Relaxed structures from a DFT study of AlHMe2 adsorbed on bare Ru(0001)

They can include metastable forms and reference structures, such as a clean host or a free molecule. Learned potentials proposed many of the starting structures, and made any amorphous part.

A slab (AlC2H7Ru64), relaxed in r2SCAN+rVV10 with the first 32 atoms held:
74
Lattice="10.788 0 0 -5.394 9.3427 0 0 0 27" pbc="T T F"
Ru 0 1.557 5
Ru 2.697 1.557 5
Ru 5.394 1.557 5
Ru 8.091 1.557 5
Ru -1.349 3.893 5
Ru 1.349 3.893 5
Ru 4.045 3.893 5
Ru 6.743 3.893 5
Ru -2.697 6.229 5
Ru 0 6.229 5
Ru 2.697 6.229 5
Ru 5.394 6.229 5
Ru -4.045 8.564 5
Ru -1.349 8.564 5
Ru 1.349 8.564 5
Ru 4.045 8.564 5
Ru 1.349 0.779 7.126
Ru 4.045 0.779 7.126
Ru 6.743 0.779 7.126
Ru 9.44 0.779 7.126
Ru 0 3.114 7.126
Ru 2.697 3.114 7.126
Ru 5.394 3.114 7.126
Ru 8.091 3.114 7.126
Ru -1.349 5.45 7.126
Ru 1.349 5.45 7.126
Ru 4.045 5.45 7.126
Ru 6.743 5.45 7.126
Ru -2.697 7.786 7.126
Ru 0 7.786 7.126
Ru 2.697 7.786 7.126
Ru 5.394 7.786 7.126
Ru 2.712 1.548 9.236
Ru -0.001 1.551 9.22
Ru 1.359 3.888 9.242
Ru 4.05 3.885 9.25
Ru -2.694 6.216 9.237
Ru 0.007 6.223 9.244
Ru 2.703 6.221 9.244
Ru 5.409 6.237 9.237
Ru -4.046 8.576 9.238
Ru -1.331 8.566 9.239
Ru 4.065 8.564 9.249
Ru 5.407 1.558 9.255
Ru 8.096 1.554 9.253
Ru -1.34 3.892 9.255
Ru 6.748 3.882 9.254
Ru 1.352 8.559 9.26
Ru 4.055 0.792 11.299
Ru 6.745 0.775 11.299
Ru 9.447 0.782 11.297
Ru 1.345 0.854 11.304
Ru 0.01 3.103 11.295
Ru 2.687 3.086 11.295
Ru 5.399 3.099 11.291
Ru 8.102 3.108 11.298
Ru -1.333 5.427 11.292
Ru 1.33 5.445 11.29
Ru 6.771 5.403 11.284
Ru 4.069 5.459 11.321
Ru -2.645 7.742 11.347
Ru 0.022 7.781 11.293
Ru 2.67 7.805 11.279
Ru 5.34 7.729 11.405
H -2.449 7.475 12.987
H 4.112 5.717 13.199
C 4.776 6.669 13.216
Al -3.879 8.711 13.287
H 5.621 6.313 13.817
H 4.157 7.325 13.837
C -4.032 8.776 15.226
H -4.981 9.22 15.535
H 2.165 0.046 15.644
H -3.957 7.783 15.676

A slab (AlC2H7Ru64), relaxed in r2SCAN+rVV10 with the first 32 atoms held:
74
Lattice="10.788 0 0 -5.394 9.3427 0 0 0 27" pbc="T T F"
Ru 0 1.557 5
Ru 2.697 1.557 5
Ru 5.394 1.557 5
Ru 8.091 1.557 5
Ru -1.349 3.893 5
Ru 1.349 3.893 5
Ru 4.045 3.893 5
Ru 6.743 3.893 5
Ru -2.697 6.229 5
Ru 0 6.229 5
Ru 2.697 6.229 5
Ru 5.394 6.229 5
Ru -4.045 8.564 5
Ru -1.349 8.564 5
Ru 1.349 8.564 5
Ru 4.045 8.564 5
Ru 1.349 0.779 7.126
Ru 4.045 0.779 7.126
Ru 6.743 0.779 7.126
Ru 9.44 0.779 7.126
Ru 0 3.114 7.126
Ru 2.697 3.114 7.126
Ru 5.394 3.114 7.126
Ru 8.091 3.114 7.126
Ru -1.349 5.45 7.126
Ru 1.349 5.45 7.126
Ru 4.045 5.45 7.126
Ru 6.743 5.45 7.126
Ru -2.697 7.786 7.126
Ru 0 7.786 7.126
Ru 2.697 7.786 7.126
Ru 5.394 7.786 7.126
Ru 0.013 1.545 9.241
Ru 2.7 1.562 9.241
Ru 8.102 1.552 9.232
Ru 6.751 3.883 9.248
Ru -2.685 6.224 9.245
Ru 0.008 6.217 9.243
Ru 2.704 6.216 9.236
Ru 5.392 6.222 9.228
Ru -4.035 8.57 9.233
Ru 1.356 8.563 9.239
Ru 4.06 8.568 9.243
Ru 5.399 1.558 9.257
Ru -1.347 3.89 9.252
Ru 1.359 3.893 9.256
Ru 4.054 3.881 9.256
Ru -1.337 8.558 9.256
Ru 1.34 0.775 11.296
Ru 4.07 0.762 11.324
Ru 6.716 0.782 11.321
Ru 9.451 0.84 11.319
Ru -0.002 3.102 11.296
Ru 2.693 3.123 11.296
Ru 8.103 3.105 11.297
Ru 5.407 3.154 11.295
Ru -1.351 5.44 11.292
Ru 1.346 5.421 11.294
Ru 4.063 5.431 11.293
Ru 6.735 5.459 11.293
Ru -2.734 7.763 11.288
Ru -0.014 7.811 11.316
Ru 5.457 7.751 11.307
Ru 2.673 7.742 11.353
C 5.357 0.017 13.02
H 2.441 7.554 12.996
Al 4.071 8.511 13.287
H 6.258 0.526 13.436
H -0.024 8.323 13.431
H 4.479 0.522 13.481
C 4.157 8.621 15.228
H 5.09 9.082 15.559
H 3.33 9.218 15.621
H 4.093 7.625 15.675

A slab (AlC2H7Ru64), relaxed in r2SCAN+rVV10 with the first 32 atoms held:
74
Lattice="10.788 0 0 -5.394 9.3427 0 0 0 27" pbc="T T F"
Ru 0 1.557 5
Ru 2.697 1.557 5
Ru 5.394 1.557 5
Ru 8.091 1.557 5
Ru -1.349 3.893 5
Ru 1.349 3.893 5
Ru 4.045 3.893 5
Ru 6.743 3.893 5
Ru -2.697 6.229 5
Ru 0 6.229 5
Ru 2.697 6.229 5
Ru 5.394 6.229 5
Ru -4.045 8.564 5
Ru -1.349 8.564 5
Ru 1.349 8.564 5
Ru 4.045 8.564 5
Ru 1.349 0.779 7.126
Ru 4.045 0.779 7.126
Ru 6.743 0.779 7.126
Ru 9.44 0.779 7.126
Ru 0 3.114 7.126
Ru 2.697 3.114 7.126
Ru 5.394 3.114 7.126
Ru 8.091 3.114 7.126
Ru -1.349 5.45 7.126
Ru 1.349 5.45 7.126
Ru 4.045 5.45 7.126
Ru 6.743 5.45 7.126
Ru -2.697 7.786 7.126
Ru 0 7.786 7.126
Ru 2.697 7.786 7.126
Ru 5.394 7.786 7.126
Ru 0.013 1.561 9.237
Ru 5.399 1.561 9.22
Ru 8.081 1.552 9.238
Ru -1.348 3.876 9.237
Ru 6.753 3.877 9.249
Ru -2.687 6.228 9.244
Ru 0.009 6.229 9.25
Ru 4.052 8.549 9.239
Ru -4.037 8.561 9.244
Ru -1.339 8.558 9.242
Ru 1.364 8.556 9.236
Ru 2.702 1.551 9.255
Ru 1.361 3.894 9.254
Ru 4.051 3.891 9.253
Ru 2.703 6.217 9.256
Ru 5.401 6.229 9.26
Ru 6.675 0.744 11.305
Ru 1.376 0.778 11.292
Ru 4.06 0.776 11.295
Ru 9.503 0.756 11.348
Ru 0.056 3.114 11.285
Ru 2.708 3.108 11.298
Ru 5.394 3.107 11.297
Ru -1.344 5.426 11.321
Ru 4.05 5.449 11.299
Ru 1.363 5.454 11.291
Ru 6.712 5.464 11.279
Ru -2.702 7.804 11.29
Ru 0.02 7.809 11.295
Ru 2.69 7.772 11.298
Ru 5.409 7.77 11.293
Ru 8.113 3.191 11.404
H 9.831 0.716 12.987
C -2.054 4.216 13.216
H -1.551 5.263 13.2
Al 8.046 1.341 13.288
H -1.333 3.659 13.826
H 7.853 4.434 13.829
C 7.917 1.454 15.225
H 7.076 2.083 15.527
H 7.756 0.461 15.652
H 8.826 1.863 15.673

The free adsorbate (AlC2H7), relaxed in r2SCAN+rVV10:
10
AlC2H7
Al -0.001 0.605 -0.337
H 0.001 1.977 -1.145
C 1.71 -0.215 0.107
H 2.279 -0.442 -0.8
H 1.62 -1.14 0.679
H 2.337 0.472 0.683
C -1.711 -0.194 0.144
H -1.625 -1.027 0.844
H -2.396 0.541 0.576
H -2.215 -0.577 -0.751

A slab (AlC2H7Ru64), relaxed in rev-vdW-DF2 with the first 32 atoms held:
74
Lattice="10.8452 0 0 -5.4226 9.3922 0 0 0 27.1431" pbc="T T F"
Ru 0 1.565 5.026
Ru 2.711 1.565 5.026
Ru 5.423 1.565 5.026
Ru 8.134 1.565 5.026
Ru -1.356 3.914 5.026
Ru 1.356 3.914 5.026
Ru 4.066 3.914 5.026
Ru 6.779 3.914 5.026
Ru -2.711 6.262 5.026
Ru 0 6.262 5.026
Ru 2.711 6.262 5.026
Ru 5.423 6.262 5.026
Ru -4.066 8.609 5.026
Ru -1.356 8.609 5.026
Ru 1.356 8.609 5.026
Ru 4.066 8.609 5.026
Ru 1.356 0.783 7.164
Ru 4.066 0.783 7.164
Ru 6.779 0.783 7.164
Ru 9.49 0.783 7.164
Ru 0 3.131 7.164
Ru 2.711 3.131 7.164
Ru 5.423 3.131 7.164
Ru 8.134 3.131 7.164
Ru -1.356 5.479 7.164
Ru 1.356 5.479 7.164
Ru 4.066 5.479 7.164
Ru 6.779 5.479 7.164
Ru -2.711 7.827 7.164
Ru 0 7.827 7.164
Ru 2.711 7.827 7.164
Ru 5.423 7.827 7.164
Ru 0.011 1.564 9.304
Ru 2.719 1.558 9.285
Ru 5.425 1.563 9.303
Ru 8.141 1.567 9.3
Ru -1.354 3.909 9.302
Ru 1.36 3.909 9.284
Ru 4.077 3.91 9.283
Ru 6.79 3.908 9.3
Ru -2.705 6.248 9.323
Ru 0.003 6.265 9.29
Ru 2.718 6.254 9.296
Ru 5.432 6.266 9.289
Ru -4.066 8.604 9.283
Ru -1.343 8.604 9.283
Ru 1.363 8.605 9.298
Ru 4.074 8.604 9.299
Ru 0.013 3.101 11.346
Ru 5.414 3.102 11.348
Ru 1.387 5.482 11.339
Ru 4.044 5.48 11.34
Ru 5.396 7.849 11.347
Ru 0.038 7.853 11.348
Ru 1.35 0.794 11.35
Ru 4.081 0.796 11.351
Ru 6.779 0.786 11.355
Ru 9.497 0.786 11.354
Ru 2.713 3.131 11.351
Ru 8.136 3.098 11.359
Ru -1.278 5.438 11.43
Ru 6.702 5.432 11.428
Ru 2.715 7.817 11.353
Ru -2.706 7.908 11.419
H -2.7 8.129 13.129
Al -2.709 6.31 13.334
H -0.202 5.041 13.389
H 5.652 5.058 13.433
C -0.99 5.537 14.011
C 6.435 5.552 14.059
H -0.455 6.348 14.528
H 5.901 6.366 14.574
H -1.305 4.753 14.72
H 6.749 4.771 14.771

A slab (AlC2H7Ru64), relaxed in vdW-DF2 with the first 32 atoms held:
74
Lattice="11.1785 0 0 -5.5893 9.6809 0 0 0 27.9774" pbc="T T F"
Ru 0 1.613 5.181
Ru 2.795 1.613 5.181
Ru 5.589 1.613 5.181
Ru 8.384 1.613 5.181
Ru -1.398 4.034 5.181
Ru 1.398 4.034 5.181
Ru 4.191 4.034 5.181
Ru 6.987 4.034 5.181
Ru -2.795 6.455 5.181
Ru 0 6.455 5.181
Ru 2.795 6.455 5.181
Ru 5.589 6.455 5.181
Ru -4.191 8.874 5.181
Ru -1.398 8.874 5.181
Ru 1.398 8.874 5.181
Ru 4.191 8.874 5.181
Ru 1.398 0.807 7.384
Ru 4.191 0.807 7.384
Ru 6.987 0.807 7.384
Ru 9.782 0.807 7.384
Ru 0 3.227 7.384
Ru 2.795 3.227 7.384
Ru 5.589 3.227 7.384
Ru 8.384 3.227 7.384
Ru -1.398 5.647 7.384
Ru 1.398 5.647 7.384
Ru 4.191 5.647 7.384
Ru 6.987 5.647 7.384
Ru -2.795 8.068 7.384
Ru 0 8.068 7.384
Ru 2.795 8.068 7.384
Ru 5.589 8.068 7.384
Ru 0.011 1.606 9.587
Ru 2.799 1.607 9.572
Ru 5.592 1.612 9.593
Ru 8.391 1.608 9.583
Ru -1.399 4.028 9.561
Ru 1.403 4.03 9.576
Ru 4.201 4.032 9.571
Ru 6.995 4.034 9.591
Ru -2.786 6.441 9.591
Ru 2.805 6.448 9.584
Ru 5.607 6.449 9.582
Ru 0.002 6.459 9.562
Ru -4.189 8.872 9.565
Ru -1.384 8.873 9.574
Ru 1.407 8.871 9.58
Ru 4.195 8.871 9.588
Ru 1.389 0.815 11.699
Ru 4.205 0.827 11.7
Ru 6.985 0.806 11.702
Ru 9.793 0.809 11.704
Ru -0.004 3.24 11.7
Ru 2.797 3.226 11.7
Ru 5.582 3.193 11.694
Ru 8.398 3.207 11.7
Ru -1.321 5.594 11.712
Ru 1.383 5.644 11.7
Ru 4.167 5.658 11.688
Ru 0.027 8.071 11.696
Ru 2.797 8.055 11.701
Ru 5.555 8.093 11.69
Ru 6.968 5.625 11.825
Ru -2.794 8.124 11.775
H -2.924 8.279 13.482
Al -2.646 6.484 13.803
H 5.627 5.28 13.951
C 6.619 5.609 14.26
H 7.037 4.8 14.866
H 6.432 6.487 14.894
C -1.692 6.42 15.533
H -0.743 6.957 15.469
H -1.475 5.389 15.827
H -2.289 6.878 16.329

A slab (AlC2H7Ru64), relaxed in rev-vdW-DF2 with the first 32 atoms held:
74
Lattice="10.8452 0 0 -5.4226 9.3922 0 0 0 27.1431" pbc="T T F"
Ru 0 1.565 5.026
Ru 2.711 1.565 5.026
Ru 5.423 1.565 5.026
Ru 8.134 1.565 5.026
Ru -1.356 3.914 5.026
Ru 1.356 3.914 5.026
Ru 4.066 3.914 5.026
Ru 6.779 3.914 5.026
Ru -2.711 6.262 5.026
Ru 0 6.262 5.026
Ru 2.711 6.262 5.026
Ru 5.423 6.262 5.026
Ru -4.066 8.609 5.026
Ru -1.356 8.609 5.026
Ru 1.356 8.609 5.026
Ru 4.066 8.609 5.026
Ru 1.356 0.783 7.164
Ru 4.066 0.783 7.164
Ru 6.779 0.783 7.164
Ru 9.49 0.783 7.164
Ru 0 3.131 7.164
Ru 2.711 3.131 7.164
Ru 5.423 3.131 7.164
Ru 8.134 3.131 7.164
Ru -1.356 5.479 7.164
Ru 1.356 5.479 7.164
Ru 4.066 5.479 7.164
Ru 6.779 5.479 7.164
Ru -2.711 7.827 7.164
Ru 0 7.827 7.164
Ru 2.711 7.827 7.164
Ru 5.423 7.827 7.164
Ru 0.011 1.554 9.289
Ru 2.713 1.571 9.289
Ru 5.427 1.568 9.304
Ru 8.143 1.561 9.281
Ru -1.355 3.911 9.299
Ru 1.365 3.915 9.305
Ru 4.074 3.903 9.303
Ru 6.785 3.904 9.296
Ru 2.717 6.249 9.284
Ru -2.701 6.258 9.293
Ru 0.007 6.251 9.291
Ru 5.42 6.255 9.276
Ru -4.056 8.615 9.28
Ru -1.347 8.603 9.303
Ru 1.361 8.608 9.287
Ru 4.081 8.614 9.29
Ru 1.349 0.781 11.357
Ru 4.088 0.768 11.384
Ru 6.753 0.787 11.381
Ru 9.499 0.839 11.379
Ru -0.001 3.119 11.357
Ru 2.707 3.139 11.357
Ru 8.143 3.123 11.358
Ru 5.434 3.172 11.356
Ru -1.359 5.471 11.354
Ru 1.351 5.45 11.355
Ru 4.083 5.46 11.354
Ru 6.772 5.486 11.354
Ru -2.749 7.804 11.35
Ru 2.689 7.787 11.41
Ru 5.483 7.795 11.366
Ru -0.015 7.851 11.376
C 5.387 0.016 13.077
H 2.455 7.598 13.066
Al 4.096 8.554 13.361
H 4.5 0.525 13.541
H 6.292 0.532 13.499
H -0.022 8.366 13.497
C 4.189 8.66 15.314
H 5.123 9.141 15.638
H 3.346 9.246 15.711
H 4.145 7.654 15.759

A slab (AlC2H7Ru64), relaxed in vdW-DF2 with the first 32 atoms held:
74
Lattice="11.1785 0 0 -5.5893 9.6809 0 0 0 27.9774" pbc="T T F"
Ru 0 1.613 5.181
Ru 2.795 1.613 5.181
Ru 5.589 1.613 5.181
Ru 8.384 1.613 5.181
Ru -1.398 4.034 5.181
Ru 1.398 4.034 5.181
Ru 4.191 4.034 5.181
Ru 6.987 4.034 5.181
Ru -2.795 6.455 5.181
Ru 0 6.455 5.181
Ru 2.795 6.455 5.181
Ru 5.589 6.455 5.181
Ru -4.191 8.874 5.181
Ru -1.398 8.874 5.181
Ru 1.398 8.874 5.181
Ru 4.191 8.874 5.181
Ru 1.398 0.807 7.384
Ru 4.191 0.807 7.384
Ru 6.987 0.807 7.384
Ru 9.782 0.807 7.384
Ru 0 3.227 7.384
Ru 2.795 3.227 7.384
Ru 5.589 3.227 7.384
Ru 8.384 3.227 7.384
Ru -1.398 5.647 7.384
Ru 1.398 5.647 7.384
Ru 4.191 5.647 7.384
Ru 6.987 5.647 7.384
Ru -2.795 8.068 7.384
Ru 0 8.068 7.384
Ru 2.795 8.068 7.384
Ru 5.589 8.068 7.384
Ru 0.011 1.601 9.572
Ru 2.798 1.618 9.571
Ru 5.588 1.616 9.592
Ru 8.393 1.606 9.572
Ru -1.397 4.031 9.583
Ru 1.407 4.035 9.589
Ru 4.199 4.022 9.585
Ru 6.994 4.024 9.579
Ru -2.785 6.45 9.576
Ru 0.009 6.445 9.582
Ru 2.8 6.443 9.569
Ru 5.586 6.449 9.56
Ru -4.183 8.881 9.562
Ru -1.388 8.871 9.591
Ru 1.405 8.871 9.573
Ru 4.207 8.877 9.581
Ru 1.399 0.808 11.7
Ru 4.222 0.783 11.737
Ru 6.963 0.823 11.714
Ru 9.795 0.877 11.739
Ru -0.003 3.214 11.702
Ru 2.791 3.232 11.701
Ru 8.398 3.215 11.704
Ru 5.603 3.272 11.699
Ru -1.4 5.639 11.699
Ru 1.396 5.615 11.7
Ru 4.208 5.624 11.696
Ru 6.978 5.659 11.699
Ru -2.838 8.043 11.693
Ru 5.659 8.03 11.727
Ru -0.02 8.084 11.715
Ru 2.768 8.025 11.774
H 2.604 7.927 13.475
C 5.492 0.043 13.579
Al 4.223 8.826 13.731
H 6.395 0.553 13.955
H -0.067 8.688 13.956
H 4.627 0.532 14.052
C 4.386 8.968 15.691
H 5.299 9.496 15.975
H 4.41 7.974 16.147
H 3.534 9.511 16.11
